Relaxed structures from a DFT study of these cases:
- C on O's site with added F near the interface of amorphous SiO2 on amorphous InGaZnO4 (model 2)
- C on O's site near the interface of amorphous SiO2 on amorphous InGaZnO4 (model 2)

They can include metastable forms and reference structures, such as a clean host or a free molecule. Learned potentials proposed many of the starting structures, and made any amorphous part.

A periodic cell (CGa20In20O149Si35Zn20), relaxed in r2SCAN:
245
Lattice="11 0 0 0 11 0 0 0 26.7144" pbc="T T T"
In 10.992 8.984 0.016
O 6.965 1.451 0.092
In 8.414 5.81 0.112
O 3.518 9.004 0.138
Zn 8.998 1.096 0.178
O 7.215 3.965 0.551
Zn 10.685 3.47 0.659
O 6.703 6.926 0.732
O 6.791 9.497 0.875
O 9.732 10.475 0.928
Zn 5.893 0.195 0.976
Ga 2.538 10.474 1.065
Zn 2.686 7.514 1.24
O 9.726 7.706 1.219
O 9.479 2.312 1.735
Zn 2.32 2.523 1.723
O 3.977 6.175 1.675
O 4.219 0.011 1.764
O 1.423 9.141 1.788
O 1.607 0.801 2.097
O 0.972 4.018 2.079
O 9.073 5.271 2.082
In 8.494 9.144 2.202
Zn 10.735 6.464 2.295
Zn 10.544 0.681 2.384
In 7.899 3.39 2.563
In 5.745 6.581 2.577
O 1.511 6.782 2.897
O 3.527 3.266 2.958
In 2.865 5.195 3.188
O 6.583 1.929 3.288
O 7.491 7.571 3.442
Ga 4.557 10.207 3.425
O 8.956 10.719 3.477
Ga 1.622 8.539 3.601
O 6.774 5.009 3.668
O 3.531 8.698 3.65
O 6.359 10.113 3.698
Ga 8.526 5.918 3.826
In 0.131 3.561 3.944
Zn 4.817 2.337 4.002
Zn 1.922 0.741 4.154
O 0.181 1.555 4.197
Ga 7.373 0.58 4.304
O 3.836 0.567 4.448
O 9.152 3.997 4.362
O 4.481 6.213 4.399
O 10.122 6.667 4.36
O 0.903 9.96 4.593
Zn 10.105 0.043 5.1
O 1.659 4.617 5.087
Zn 6.854 8.61 5.068
Ga 5.762 5.112 5.357
Ga 3.728 7.67 5.41
O 8.599 1.24 5.538
O 1.81 7.748 5.485
O 4.616 3.589 5.603
O 5.026 8.964 5.914
O 8.311 9.435 6.049
In 0.308 6.314 6.058
O 6.128 0.866 6.202
Ga 2.832 3.564 6.188
O 6.681 6.662 6.198
O 2.458 1.735 6.335
In 8.976 3.142 6.334
Ga 1.079 9.437 6.437
In 4.227 0.065 6.5
O 7.058 4.162 6.456
O 10.978 3.03 6.934
O 10.995 10.939 6.92
O 9.601 5.306 7.004
O 3.991 6.612 6.976
Zn 7.833 0.205 7.167
Zn 6.109 2.578 7.2
O 2.69 9.77 7.241
Ga 0.887 1.485 7.336
Ga 7.808 5.709 7.37
O 10.883 8.262 7.417
Zn 5.535 7.728 7.471
Ga 9.04 8.664 7.509
O 8.036 2.027 8.006
O 2.848 4.056 7.962
O 1.174 6.095 8.091
Zn 0.028 4.443 8.383
Ga 3.09 5.892 8.382
O 8.2 7.299 8.448
O 4.259 0.621 8.579
O 8.44 9.975 8.703
Zn 3.198 2.457 9.042
O 5.462 2.997 8.964
O 5.427 8.792 8.997
O 1.379 1.609 9.119
O 7.533 4.969 9.138
Ga 0.795 7.702 9.198
In 3.471 9.652 9.173
Ga 8.65 2.517 9.632
O 2.696 7.572 9.615
O 4.488 5.812 9.689
Zn 10.116 10.219 9.706
Ga 5.842 4.572 9.813
Ga 8.876 6.114 9.934
O 0.901 9.544 9.919
C 10.163 3.733 10.002
O 10.409 7.162 10.242
In 7.132 8.784 10.181
O 9.688 0.985 10.341
In 5.361 1.23 10.314
Ga 0.247 2.158 10.496
O 3.808 2.517 10.925
O 7.371 2.174 11.044
O 9.561 4.662 10.978
O 3.638 10.647 11.028
Ga 3.844 7.027 11.135
O 7.919 6.994 11.246
O 6.377 10.583 11.2
O 8.952 9.489 11.332
O 5.919 4.589 11.728
O 5.475 7.85 11.779
In 1.693 10.37 11.755
In 8.258 0.371 11.852
O 0.885 1.319 11.979
Ga 4.14 3.702 12.223
O 3.436 5.604 12.257
In 9.7 7.874 12.315
O 2.938 8.429 12.321
Zn 10.621 4.833 12.51
In 4.759 9.699 12.544
Zn 7.149 3.259 12.653
In 6.657 6.313 12.799
O 0.059 6.527 13.031
Zn 1.593 7.532 13.287
O 0.379 9.255 13.266
O 5.449 2.569 13.379
O 2.785 3.532 13.5
O 8.12 4.497 13.75
O 8.486 0.592 13.834
O 10.499 3.421 13.773
O 2.109 0.042 13.881
In 1.256 2.106 13.86
O 8.199 7.304 13.875
O 5.387 10.938 13.996
In 3.259 5.337 14.353
O 5.214 6.363 14.427
Si 0.935 10.158 14.537
Si 5.284 1.43 14.561
Si 9.303 3.969 14.763
O 10.792 0.2 15.044
O 9.083 9.277 15.146
Si 9.177 10.889 15.089
O 2.094 6.816 15.17
O 3.872 1.689 15.314
Si 8.15 7.986 15.342
O 4.029 8.468 15.627
O 6.367 1.731 15.741
O 8.754 2.806 15.703
Si 5.264 7.415 15.687
O 6.587 8.314 15.658
O 1.501 2.809 15.761
O 9.9 5.082 15.802
O 1.452 9.252 15.772
Si 2.515 8.089 16.108
Si 3.012 2.692 16.212
O 3.796 4.226 16.213
O 8.528 0.382 16.483
Si 7.777 1.808 16.496
O 8.634 7.139 16.616
O 5.059 6.453 16.98
Si 9.393 5.818 17.157
Si 4.628 4.967 17.453
O 3.058 2.199 17.732
O 2.54 7.801 17.677
O 5.917 4.123 17.824
O 7.676 2.304 18.03
O 8.394 4.877 18.004
O 10.54 6.301 18.194
O 0.675 0.959 18.454
Si 7.331 3.795 18.542
O 3.632 5.021 18.698
Si 1.933 1.961 18.848
O 1.302 3.367 19.32
Si 2.556 8.098 19.269
O 9.852 9.909 19.269
Si 10.8 0.205 19.608
O 2.959 9.631 19.552
Si 10.829 6.686 19.752
O 1.106 7.669 19.813
O 2.828 1.267 20.011
O 7.236 3.838 20.144
O 3.626 7.203 20.069
Si 3.77 5.607 20.21
O 9.833 1.261 20.389
O 9.644 7.559 20.439
O 0.079 5.31 20.587
Si 9.247 9.119 20.6
Si 2.512 10.796 20.591
Si 1.206 4.149 20.733
O 0.913 10.696 20.686
O 5.221 5.355 20.807
O 7.653 9.177 20.939
O 2.613 4.891 21.074
Si 6.415 4.456 21.398
Si 9.332 0.695 21.837
O 0.948 2.995 21.838
O 9.774 10.087 21.845
O 7.713 0.63 21.966
O 3.159 10.682 22.033
O 5.748 3.251 22.239
Si 7.194 10.086 22.235
O 7.337 5.404 22.287
O 5.602 9.935 22.317
O 10.008 1.604 22.98
Si 4.375 10.661 23.069
Si 0.448 2.322 23.215
O 8.756 7.401 23.335
O 9.617 4.988 23.447
O 4.904 1.109 23.532
Si 8.246 5.866 23.54
Si 5.274 2.667 23.65
O 7.814 9.744 23.7
O 1.368 1.236 24.014
O 3.904 3.381 24.198
O 0.484 3.496 24.305
O 0.924 6.017 24.292
Si 8.844 8.662 24.353
O 3.835 9.883 24.362
Si 10.77 4.904 24.551
O 6.449 2.928 24.744
O 3.224 7.311 24.793
O 10.3 9.136 24.788
O 7.557 5.652 24.954
Si 2.053 6.362 25.397
O 5.576 8.324 25.419
Si 3.989 8.632 25.359
Si 1.196 1.247 25.647
Si 3.434 3.514 25.738
O 8.146 8.203 25.771
O 2.721 4.947 25.947
O 10.24 4.909 26.101
O 10.777 1.797 26.195
O 1.538 10.775 26.218
O 2.365 2.34 26.263
Si 6.357 2.934 26.369
Si 6.723 8.264 26.525
O 1.309 7.147 26.595
O 4.744 3.168 26.671

A periodic cell (CGa20In20O149Si35Zn20, charge -1, net moment 1 μB), relaxed in r2SCAN:
245
Lattice="11 0 0 0 11 0 0 0 26.7144" pbc="T T T"
In 0.007 8.997 0.019
O 6.972 1.448 0.075
In 8.423 5.825 0.109
O 3.521 9.016 0.132
Zn 9.004 1.096 0.171
O 7.221 3.969 0.522
Zn 10.676 3.481 0.673
O 6.716 6.944 0.731
O 6.809 9.515 0.883
O 9.746 10.484 0.929
Zn 5.925 0.223 1.033
Ga 2.551 10.494 1.067
Zn 2.689 7.533 1.24
O 9.741 7.709 1.203
O 9.461 2.314 1.709
Zn 2.287 2.558 1.737
O 3.996 6.208 1.671
O 4.231 0.016 1.769
O 1.43 9.163 1.781
O 1.614 0.822 2.086
O 0.942 4.037 2.098
O 9.068 5.282 2.063
In 8.52 9.15 2.211
Zn 10.751 6.457 2.286
Zn 10.542 0.709 2.388
In 7.894 3.409 2.546
In 5.752 6.629 2.588
O 3.555 3.307 2.896
O 1.527 6.811 2.88
In 2.883 5.226 3.186
O 6.587 1.927 3.256
O 7.51 7.599 3.445
Ga 4.564 10.226 3.441
O 8.955 10.746 3.476
Ga 1.627 8.561 3.601
O 6.77 5.039 3.663
O 3.535 8.724 3.652
O 6.365 10.135 3.718
Ga 8.533 5.932 3.819
Zn 4.822 2.369 3.964
In 0.135 3.587 4.008
Zn 1.925 0.758 4.15
O 0.175 1.567 4.177
Ga 7.377 0.604 4.316
O 9.127 4.013 4.326
O 10.141 6.686 4.317
O 3.848 0.604 4.441
O 4.487 6.257 4.412
O 0.906 9.986 4.588
O 1.688 4.676 5.049
Zn 10.089 0.054 5.101
Zn 6.883 8.637 5.092
Ga 5.764 5.148 5.356
Ga 3.734 7.707 5.426
O 4.619 3.618 5.54
O 1.821 7.785 5.485
O 8.592 1.275 5.557
O 5.03 9.008 5.92
In 0.3 6.379 6.045
Ga 2.849 3.604 6.125
O 8.342 9.476 6.063
O 6.685 6.731 6.204
O 6.145 0.917 6.25
O 2.452 1.776 6.294
In 8.909 3.209 6.306
Ga 1.097 9.493 6.441
In 4.239 0.116 6.498
O 7.009 4.22 6.487
O 10.967 3.114 6.768
O 9.528 5.367 6.899
O 10.996 10.994 6.905
O 3.993 6.654 7.01
Zn 7.855 0.297 7.221
Ga 0.85 1.573 7.245
O 2.708 9.823 7.232
Zn 6.131 2.614 7.273
Ga 7.773 5.795 7.417
O 10.915 8.321 7.43
Zn 5.538 7.78 7.47
Ga 9.071 8.726 7.535
O 2.855 4.089 7.886
O 8.083 2.161 8.057
O 1.128 6.119 8.105
Zn 10.893 4.483 8.237
Ga 3.022 5.907 8.358
O 8.324 7.335 8.512
O 4.266 0.65 8.598
O 8.47 10.062 8.713
Zn 3.247 2.479 8.918
O 1.342 1.782 9.019
O 5.406 2.997 9.013
O 5.469 8.766 9.043
O 7.361 5.106 9.143
Ga 0.788 7.785 9.216
In 3.53 9.689 9.161
O 2.694 7.668 9.579
Ga 8.589 2.737 9.724
Ga 5.759 4.592 9.834
O 4.26 5.687 9.806
Zn 10.095 10.358 9.762
C 9.891 4.202 9.931
O 0.88 9.654 9.909
Ga 9.042 6.005 9.971
In 7.213 8.764 10.186
O 9.693 1.217 10.372
In 5.274 1.258 10.447
O 10.511 7.213 10.372
Ga 0.373 2.04 10.52
O 3.611 2.558 10.868
O 0.028 3.841 10.874
O 7.295 2.213 11.052
Ga 3.788 7.092 11.114
O 3.696 10.655 11.062
O 6.384 10.564 11.242
O 8.02 6.933 11.255
O 8.983 9.567 11.353
O 5.699 4.566 11.796
O 5.47 7.762 11.77
In 1.747 10.258 11.773
In 8.206 0.443 11.886
Ga 3.767 4.002 11.891
O 0.926 1.207 12.012
O 3.119 5.755 12.273
In 9.732 7.891 12.33
O 2.917 8.429 12.321
Zn 10.855 4.708 12.529
In 4.815 9.641 12.557
Zn 6.966 3.239 12.736
In 6.727 6.287 12.79
O 10.969 6.426 13.113
Zn 1.609 7.328 13.207
O 0.405 9.148 13.288
O 5.746 2.024 13.439
O 2.851 3.501 13.439
O 8.15 4.582 13.535
O 10.435 3.32 13.841
O 8.575 0.609 13.858
In 1.302 2.02 13.863
O 8.193 7.426 13.884
O 2.201 10.928 13.872
O 5.385 10.533 14.258
In 3.356 5.239 14.402
O 5.257 6.312 14.432
Si 1.019 10.052 14.521
Si 5.408 1.079 14.694
Si 9.198 3.985 14.682
O 10.924 0.162 14.987
Si 9.303 10.945 15.103
O 2.122 6.702 15.164
O 3.965 1.557 15.31
O 9.062 9.364 15.28
Si 8.17 8.038 15.378
O 8.281 2.988 15.547
O 1.616 2.746 15.726
Si 5.298 7.339 15.721
O 4.042 8.354 15.688
O 9.829 5.007 15.798
O 6.608 8.244 15.772
O 1.478 9.155 15.783
O 6.374 1.289 16.008
Si 2.52 7.971 16.109
Si 3.116 2.562 16.197
O 3.899 4.096 16.218
O 8.88 0.619 16.503
Si 7.796 1.806 16.528
O 8.741 7.167 16.602
O 5.117 6.336 16.991
Si 9.398 5.804 17.141
Si 4.668 4.865 17.475
O 3.099 2.095 17.728
O 2.519 7.681 17.684
O 5.923 4.008 17.916
O 8.346 4.954 18.024
O 7.815 2.334 18.059
O 10.575 6.224 18.179
O 0.698 0.889 18.428
Si 7.383 3.792 18.579
O 3.626 4.953 18.682
Si 1.956 1.887 18.828
O 9.848 9.848 19.25
O 1.328 3.299 19.293
Si 2.554 8.023 19.261
O 2.971 9.557 19.53
Si 10.812 0.137 19.574
Si 10.838 6.622 19.737
O 1.105 7.617 19.828
O 2.832 1.197 20.008
O 3.624 7.135 20.07
O 7.323 3.833 20.186
Si 3.78 5.539 20.192
O 9.864 1.207 20.359
O 9.644 7.497 20.417
O 0.098 5.244 20.568
Si 9.252 9.06 20.586
Si 2.517 10.719 20.57
Si 1.224 4.08 20.707
O 0.918 10.61 20.65
O 5.245 5.303 20.758
O 7.658 9.124 20.934
O 2.633 4.815 21.062
Si 6.445 4.449 21.401
Si 9.348 0.65 21.804
O 0.956 2.928 21.807
O 9.781 10.039 21.823
O 7.726 0.596 21.909
O 3.158 10.609 22.016
O 5.768 3.243 22.231
Si 7.203 10.06 22.214
O 7.319 5.433 22.298
O 5.611 9.915 22.3
O 10.01 1.563 22.951
Si 4.379 10.639 23.049
Si 0.445 2.29 23.198
O 8.766 7.419 23.331
O 9.619 5.007 23.431
O 4.892 1.102 23.479
Si 8.251 5.887 23.54
Si 5.277 2.654 23.634
O 7.824 9.756 23.685
O 1.368 1.221 24.007
O 3.911 3.373 24.182
O 0.47 3.489 24.257
O 0.94 6.005 24.282
Si 8.854 8.68 24.352
O 3.85 9.883 24.357
Si 10.774 4.901 24.533
O 6.455 2.906 24.724
O 3.237 7.314 24.788
O 10.31 9.153 24.783
O 7.564 5.67 24.952
Si 2.065 6.362 25.391
O 5.587 8.337 25.424
Si 3.999 8.636 25.362
Si 1.2 1.251 25.644
Si 3.443 3.51 25.726
O 8.151 8.228 25.764
O 2.739 4.948 25.932
O 10.244 4.902 26.079
O 10.78 1.806 26.178
O 2.366 2.348 26.242
O 1.549 10.782 26.214
Si 6.367 2.928 26.353
Si 6.734 8.286 26.533
O 4.755 3.162 26.649
O 1.319 7.15 26.583

A periodic cell (CGa20In20O149Si35Zn20, charge -1, net moment 1 μB), relaxed in r2SCAN:
245
Lattice="11 0 0 0 11 0 0 0 26.7144" pbc="T T T"
In 10.978 9.062 0.04
In 8.397 5.833 0.098
O 3.486 9.092 0.095
Zn 8.995 1.185 0.222
O 6.963 1.485 0.182
Zn 10.705 3.535 0.644
O 7.206 4.005 0.559
O 6.673 6.956 0.697
O 6.806 9.534 0.882
O 9.729 10.57 0.969
Zn 5.902 0.217 1.069
Ga 2.525 10.543 1.081
Zn 2.652 7.602 1.235
O 9.71 7.825 1.249
O 3.947 6.275 1.662
O 4.197 0.065 1.792
O 9.494 2.421 1.76
Zn 2.328 2.578 1.765
O 1.417 9.203 1.794
O 0.989 4.087 2.047
O 1.592 0.869 2.115
O 9.066 5.365 2.074
Zn 10.702 6.584 2.322
In 8.492 9.27 2.254
Zn 10.528 0.772 2.44
In 7.893 3.482 2.597
In 5.717 6.695 2.557
O 3.555 3.376 2.934
O 1.482 6.864 2.913
In 2.844 5.285 3.189
O 6.577 2.051 3.343
O 7.463 7.695 3.418
Ga 4.538 10.31 3.485
O 8.943 10.863 3.536
O 6.747 5.126 3.632
Ga 1.598 8.621 3.63
O 3.507 8.8 3.654
O 6.354 10.261 3.689
Ga 8.484 6.034 3.824
In 0.097 3.673 3.891
Zn 4.804 2.457 4.038
Zn 1.896 0.82 4.193
O 0.186 1.679 4.219
Ga 7.349 0.724 4.415
O 9.147 4.128 4.38
O 4.446 6.327 4.371
O 10.07 6.805 4.359
O 3.809 0.692 4.472
O 0.883 10.061 4.603
O 1.613 4.688 5.067
Zn 6.863 8.754 5.067
Zn 10.092 0.213 5.173
Ga 5.71 5.241 5.332
Ga 3.71 7.789 5.408
O 1.792 7.844 5.497
O 8.615 1.438 5.612
O 4.545 3.718 5.62
O 4.996 9.114 5.891
In 0.199 6.441 6.097
O 6.674 6.845 6.087
O 8.261 9.652 6.075
O 6.124 1.022 6.177
Ga 2.754 3.648 6.197
O 2.464 1.821 6.446
In 9.042 3.351 6.424
O 7.015 4.324 6.375
In 4.213 0.212 6.535
Ga 1.073 9.553 6.458
O 0.025 0.069 6.947
O 4.05 6.709 6.943
O 9.512 5.429 7.03
O 0.026 3.141 7.121
Zn 7.817 0.441 7.246
Zn 6.09 2.774 7.174
Ga 7.726 5.889 7.302
O 2.684 9.9 7.265
Zn 5.577 7.872 7.426
O 10.816 8.386 7.36
Ga 0.902 1.567 7.534
Ga 9.02 8.912 7.546
O 7.957 2.328 8.025
O 2.706 4.218 7.971
O 1.175 6.282 8.014
Ga 3.069 6.096 8.339
O 8.186 7.496 8.403
O 4.397 0.634 8.625
Zn 0.627 4.414 8.569
O 8.371 10.19 8.754
O 5.378 3.097 8.936
O 7.251 5.277 9.028
O 5.451 8.818 9.009
Zn 3.359 2.644 9.067
O 1.617 1.767 9.248
Ga 0.688 7.802 9.167
In 3.54 9.723 9.175
O 2.644 7.741 9.542
Ga 8.541 2.558 9.714
O 4.332 5.834 9.705
O 9.957 1.437 9.783
Ga 8.785 6.162 9.788
Ga 5.723 4.651 9.884
O 0.63 9.553 9.905
Zn 9.942 10.538 9.973
O 9.328 4.276 10.13
O 10.372 7.067 10.212
In 7.138 8.873 10.2
C 10.735 4.07 10.299
In 5.347 1.263 10.409
Ga 0.472 2.177 10.694
O 3.996 2.717 11.005
O 7.39 2.036 11.076
Ga 3.704 7.028 11.09
O 3.493 10.642 11.063
O 7.974 7.066 11.213
O 6.175 10.518 11.295
O 8.836 9.663 11.442
O 6.071 4.723 11.706
In 1.554 10.104 11.721
O 5.351 7.747 11.783
O 0.304 0.781 11.962
O 2.765 5.688 11.975
O 1.53 3.113 12.212
Ga 3.229 3.823 12.193
Zn 0.04 4.487 12.329
In 9.736 7.856 12.28
O 2.777 8.334 12.323
In 7.789 0.302 12.371
In 4.557 9.566 12.572
Zn 6.909 3.312 12.689
In 6.786 6.375 12.803
O 10.874 6.248 12.967
Zn 1.618 6.956 13.175
O 0.293 9.029 13.302
O 6.349 1.667 13.467
O 10.19 3.145 13.726
In 0.865 1.765 13.754
O 7.988 4.574 13.778
O 2.124 10.828 13.798
O 8.237 7.548 13.911
O 8.588 0.058 14.167
O 5.407 10.386 14.202
In 3.806 5.08 14.262
O 5.441 6.461 14.458
Si 1.025 9.872 14.497
Si 5.609 0.894 14.702
Si 9.117 3.85 14.723
O 4.205 1.642 15.047
O 1.894 2.912 15.108
O 2.416 6.52 15.052
O 0.001 10.983 15.159
Si 9.414 10.624 15.429
Si 8.229 7.891 15.496
O 8.311 2.78 15.651
O 1.537 8.926 15.687
O 9.943 4.749 15.835
Si 5.402 7.394 15.8
O 4.117 8.368 15.783
O 9.318 9.048 15.771
Si 3.209 2.55 15.908
O 6.71 8.305 15.922
Si 2.619 7.791 16.045
O 6.451 0.994 16.098
O 4.05 3.991 16.231
Si 7.843 1.599 16.64
O 8.515 6.709 16.55
O 8.974 0.449 16.738
O 5.156 6.3 16.991
Si 9.458 5.558 17.152
O 2.849 1.913 17.331
Si 4.785 4.803 17.458
O 2.511 7.5 17.628
O 6.11 4.051 17.889
O 10.589 6.238 18.105
O 7.733 2.124 18.169
O 8.64 4.618 18.176
O 0.61 0.804 18.32
Si 1.909 1.776 18.612
Si 7.469 3.632 18.651
O 3.74 4.791 18.667
O 1.364 3.19 19.18
Si 2.57 7.902 19.188
O 9.847 9.758 19.248
Si 10.8 0.063 19.522
O 3.003 9.434 19.456
O 2.892 1.08 19.7
Si 10.855 6.555 19.683
O 1.125 7.543 19.799
O 3.639 7.017 20.003
O 7.322 3.716 20.249
Si 3.813 5.429 20.156
O 9.877 1.14 20.326
O 9.676 7.415 20.42
Si 2.568 10.669 20.416
O 0.119 5.139 20.454
Si 1.243 3.97 20.599
Si 9.279 8.979 20.598
O 0.969 10.583 20.554
O 5.253 5.235 20.794
O 2.641 4.701 20.988
O 7.687 9.048 20.961
Si 6.457 4.392 21.435
O 0.972 2.838 21.728
Si 9.376 0.593 21.776
O 9.826 9.985 21.812
O 7.754 0.544 21.875
O 3.226 10.701 21.866
Si 7.215 10.023 22.203
O 5.789 3.208 22.299
O 7.327 5.42 22.29
O 5.622 9.9 22.283
O 10.027 1.526 22.916
Si 4.369 10.634 22.986
Si 0.457 2.27 23.149
O 8.774 7.416 23.339
O 9.624 5.013 23.401
O 4.886 1.068 23.518
Si 8.254 5.882 23.528
Si 5.273 2.619 23.687
O 7.826 9.75 23.686
O 1.365 1.227 24.015
O 3.91 3.355 24.221
O 0.479 3.499 24.179
O 3.763 9.832 24.236
O 0.943 6.017 24.287
Si 8.852 8.678 24.357
Si 10.78 4.903 24.499
O 6.438 2.869 24.793
O 3.245 7.303 24.831
O 10.297 9.17 24.803
O 7.562 5.653 24.937
Si 3.971 8.672 25.335
Si 2.047 6.375 25.416
O 5.571 8.431 25.418
Si 1.171 1.284 25.645
Si 3.427 3.522 25.754
O 8.139 8.215 25.763
O 10.231 4.911 26.044
O 2.71 4.952 25.954
O 10.753 1.865 26.167
O 1.493 10.82 26.242
O 2.348 2.359 26.262
Si 6.344 2.945 26.417
Si 6.72 8.313 26.523
O 1.288 7.178 26.592
O 4.73 3.189 26.701

A periodic cell (CGa20In20O149Si35Zn20, charge +4), relaxed in r2SCAN:
245
Lattice="11 0 0 0 11 0 0 0 26.7144" pbc="T T T"
O 4.72 3.019 0.029
In 8.301 5.756 0.02
O 7.002 1.361 0.152
O 1.33 6.962 0.156
O 3.589 9.102 0.171
O 7.231 3.896 0.499
Zn 10.842 3.403 0.57
O 9.618 10.469 0.704
O 6.636 6.918 0.768
O 6.799 9.481 0.753
Ga 2.499 10.501 1.056
Zn 5.905 0.12 1.21
O 9.812 7.749 1.215
Zn 2.809 7.737 1.309
O 4.065 0.311 1.69
Zn 3.182 2.086 1.74
Zn 10.992 6.282 1.703
O 3.877 6.269 1.798
O 1.365 9.164 1.762
Zn 10.524 0.625 1.997
O 9.798 2.485 2.013
O 0.905 4.439 1.992
O 1.484 0.927 2.072
O 9.029 5.421 2.057
In 8.495 9.141 2.057
In 7.976 3.543 2.49
In 5.679 6.781 2.636
In 2.687 5.168 3.039
O 6.62 2.132 3.098
O 3.582 3.3 3.097
O 6.314 10.411 3.228
O 9.084 10.77 3.288
O 0.99 6.866 3.411
O 3.429 8.783 3.384
O 7.531 7.782 3.494
In 0.038 3.425 3.603
O 6.778 5.223 3.636
Ga 1.541 8.663 3.614
Ga 8.53 6.076 3.741
Ga 4.538 10.227 3.692
Ga 7.502 0.695 3.838
Zn 1.804 0.744 3.997
Zn 4.971 2.439 4.188
O 9.193 4.077 4.296
O 3.66 0.677 4.407
O 4.533 6.518 4.539
O 0.739 10.046 4.589
O 0.439 1.83 4.794
O 1.705 4.676 4.926
Zn 10.082 0.222 5.02
Zn 6.894 8.672 5.226
O 8.421 1.218 5.327
Ga 5.867 5.397 5.307
O 9.463 6.531 5.338
O 5.001 9.396 5.448
In 0.584 6.407 5.549
Ga 3.817 7.946 5.531
O 1.918 8.049 5.619
O 4.737 3.965 5.659
O 5.783 1.497 5.874
In 8.85 3.019 6.15
Ga 2.947 3.894 6.074
O 7.287 4.423 6.32
O 6.739 6.909 6.26
O 7.955 9.78 6.389
In 4.082 0.461 6.495
Ga 0.967 9.727 6.504
O 2.664 2.142 6.629
Ga 8.286 5.974 6.724
O 10.927 0.274 6.875
Ga 0.807 1.882 6.941
O 10.731 3.413 6.872
Zn 7.057 0.411 6.95
Zn 6.027 3.027 7.111
O 2.611 10.164 7.194
O 4.089 7.37 7.335
O 10.623 8.75 7.536
O 0.945 6.317 7.688
O 2.815 4.569 7.774
O 7.816 2.1 7.863
Ga 8.872 9.393 7.907
Zn 5.952 7.22 8.114
Zn 0.039 4.662 8.242
O 9.317 5.629 8.167
Ga 2.895 6.321 8.342
O 5.251 10.994 8.265
O 1.205 2.263 8.832
O 5.192 3.049 8.814
O 7.839 8.075 8.792
In 3.703 9.385 8.787
Zn 3.052 2.961 8.857
Ga 0.434 7.76 8.885
O 6.812 5.678 9.042
O 8.336 10.613 9.222
O 2.224 7.826 9.357
Ga 8.235 1.497 9.515
Ga 8.551 6.509 9.595
Ga 5.575 4.59 9.737
O 5.131 8.143 9.736
O 3.986 5.67 9.894
O 0.425 10.373 10.05
In 5.009 1.06 10.18
Ga 0.509 1.284 10.163
C 0.326 4.408 10.238
O 10.282 7.319 10.218
O 3.296 10.845 10.198
O 9.739 1.631 10.505
O 3.556 2.627 10.706
In 6.881 8.781 10.7
Zn 9.668 10.467 10.739
O 6.991 1.715 10.936
Ga 4.241 7.107 11.136
O 0.659 4.218 11.294
O 8.022 6.783 11.341
In 1.898 10.216 11.544
O 5.703 10.384 11.599
O 5.704 4.455 11.672
Ga 3.754 4.044 11.778
O 1.141 1.208 11.92
O 3.063 8.387 11.933
O 8.492 9.51 11.892
O 5.624 7.685 12.343
Zn 6.95 3.085 12.421
O 3.332 5.819 12.401
In 9.725 7.742 12.36
Zn 1.757 7.102 12.496
In 7.274 0.186 12.732
In 6.884 6.06 12.94
O 0.443 9.12 12.89
O 0.162 6.385 13.013
In 4.508 9.378 13.218
O 3.004 3.396 13.331
O 8.1 4.352 13.438
In 1.19 2.237 13.629
O 6.143 1.862 13.66
O 2.574 10.36 13.694
O 8.935 0.7 13.78
O 10.613 3.622 14.011
O 8.385 7.193 14.013
Si 1.159 9.745 14.237
In 3.549 5.011 14.433
O 5.79 10.475 14.391
Si 9.15 3.943 14.635
Zn 0.35 5.456 14.649
O 5.494 5.846 14.558
O 0.19 10.901 14.839
Si 5.643 1.01 14.957
Si 9.548 10.917 15.036
O 8.941 9.413 15.142
O 3.983 7.857 15.313
O 4.132 1.369 15.378
O 2.055 6.096 15.436
Si 8.184 8.022 15.393
O 1.418 8.617 15.367
O 1.722 2.588 15.528
O 8.373 2.947 15.588
O 9.685 5.15 15.739
Si 5.366 7.014 15.705
O 6.565 8.062 15.658
Si 2.478 7.59 16.002
O 6.615 1.163 16.238
Si 3.151 2.366 16.175
O 3.967 3.872 16.229
O 9.232 0.639 16.445
Si 8.074 1.744 16.625
O 8.761 7.314 16.717
O 5.099 6.156 17.041
Si 9.293 5.877 17.207
Si 4.702 4.642 17.516
O 2.618 7.724 17.568
O 2.979 1.925 17.684
O 5.964 3.765 17.912
O 8.207 4.993 17.971
O 8.108 2.332 18.119
O 10.54 6.144 18.181
O 0.608 0.834 18.445
Si 7.432 3.714 18.604
O 3.638 4.745 18.688
Si 1.878 1.801 18.848
Si 2.599 7.966 19.187
O 1.302 3.238 19.302
O 9.745 9.82 19.283
O 3.006 9.487 19.506
Si 10.758 0.067 19.608
Si 10.85 6.584 19.74
O 1.135 7.549 19.693
O 3.65 7.018 19.938
O 2.766 1.121 20.017
O 7.349 3.75 20.196
Si 3.778 5.432 20.166
O 9.87 1.156 20.439
O 9.679 7.464 20.436
O 0.098 5.212 20.57
Si 9.223 9.008 20.633
O 0.892 10.459 20.607
Si 2.487 10.622 20.55
Si 1.208 4.035 20.71
O 5.243 5.202 20.733
O 7.637 9.035 21.008
O 2.62 4.763 21.061
Si 6.444 4.371 21.392
O 0.91 2.919 21.844
Si 9.321 0.592 21.863
O 9.761 9.982 21.878
O 7.699 0.525 21.977
O 3.115 10.516 22.004
O 7.338 5.377 22.239
O 5.789 3.189 22.271
Si 7.17 9.99 22.264
O 5.581 9.841 22.355
O 9.962 1.526 23.022
Si 4.327 10.577 23.038
Si 0.399 2.267 23.214
O 8.744 7.343 23.312
O 4.816 1.048 23.473
O 9.612 4.956 23.468
Si 8.223 5.814 23.5
Si 5.259 2.576 23.642
O 7.784 9.683 23.757
O 1.325 1.177 24.013
O 3.922 3.331 24.234
O 0.45 3.44 24.328
Si 8.825 8.582 24.338
O 3.776 9.837 24.36
O 0.908 5.979 24.467
Si 10.745 4.856 24.58
O 6.418 2.77 24.778
O 10.285 9.065 24.759
O 7.474 5.569 24.885
O 3.134 7.294 24.991
O 5.539 8.238 25.382
Si 3.972 8.628 25.377
Si 1.169 1.194 25.629
Si 2.048 6.254 25.574
Si 3.428 3.407 25.756
O 8.139 8.049 25.762
O 2.748 4.841 26.049
O 10.187 4.858 26.137
O 10.722 1.73 26.203
O 1.459 10.716 26.23
O 2.35 2.239 26.265
Si 6.351 2.81 26.391
Zn 8.887 0.951 26.485
Si 6.693 8.21 26.473
In 10.992 8.97 26.662
